Relaxed surfaces of BiVO4 (Pbcn)

Miller indices refer to the conventional cell with roughly a = 5.1 Å, b = 12.0 Å, c = 5.3 Å. A slab's termination, or an adsorbate's site, needn't be the most stable one. Unless it was free, the lattice is the bulk crystal's, which may come from another functional.

A (010) slab (4 Bi, 16 O and 4 V atoms), relaxed in r2SCAN+rVV10:
24
Lattice="5.0078 0 0 0 5.2637 0 0 0 25.1228" pbc="T T F"
O 1.75 0.19 7.291
O 3.257 2.442 7.291
V 2.504 1.316 8.235
Bi 0 3.948 8.266
O 3.789 0.429 9.152
O 1.219 2.203 9.152
O 3.823 3.1 10.002
O 1.184 4.796 10.002
Bi 0 1.316 10.931
V 2.504 3.948 10.85
O 1.809 2.828 11.875
O 3.199 5.067 11.875
O 0.695 0.196 13.248
O 4.312 2.435 13.248
Bi 2.504 3.948 14.192
V 0 1.316 14.272
O 3.688 0.468 15.121
O 1.319 2.164 15.121
O 3.723 3.06 15.971
O 1.285 4.835 15.971
Bi 2.504 1.316 16.856
V 0 3.948 16.887
O 0.753 2.822 17.832
O 4.254 5.074 17.832

A (001) slab (8 Bi, 32 O and 8 V atoms), relaxed in r2SCAN+rVV10:
48
Lattice="5.0078 0 0 0 11.9203 0 0 0 24.6422" pbc="T T F"
O 0.533 3.707 7.163
O 1.971 9.668 7.163
O 3.467 0.044 7.518
O 4.045 6.004 7.518
V 5.001 4.78 8.249
V 2.511 10.74 8.249
Bi 4.899 1.419 8.518
Bi 2.613 7.379 8.518
O 1.421 5.561 9.073
O 1.083 11.521 9.073
O 4.162 3.774 9.412
O 3.35 9.734 9.412
O 1.711 2.312 9.958
O 0.793 8.272 9.958
O 3.847 0.55 10.218
O 3.665 6.51 10.218
Bi 2.534 4.551 10.881
Bi 4.978 10.511 10.881
V 2.482 1.323 11.1
V 0.022 7.283 11.1
O 1.259 0.39 11.903
O 1.245 6.35 11.903
O 3.145 2.397 12.177
O 4.366 8.358 12.177
O 0.642 3.563 12.465
O 1.862 9.523 12.465
O 3.763 5.57 12.739
O 3.748 11.53 12.739
V 4.985 4.637 13.542
V 2.526 10.597 13.542
Bi 0.03 1.409 13.761
Bi 2.474 7.369 13.761
O 1.343 5.41 14.424
O 1.161 11.371 14.424
O 4.215 3.648 14.684
O 3.297 9.608 14.684
O 1.658 2.187 15.23
O 0.846 8.147 15.23
O 3.925 0.399 15.57
O 3.587 6.359 15.57
Bi 2.395 4.541 16.124
Bi 0.109 10.502 16.124
V 2.497 1.18 16.393
V 0.007 7.14 16.393
O 0.963 5.916 17.124
O 1.541 11.876 17.124
O 3.037 2.253 17.48
O 4.475 8.213 17.48
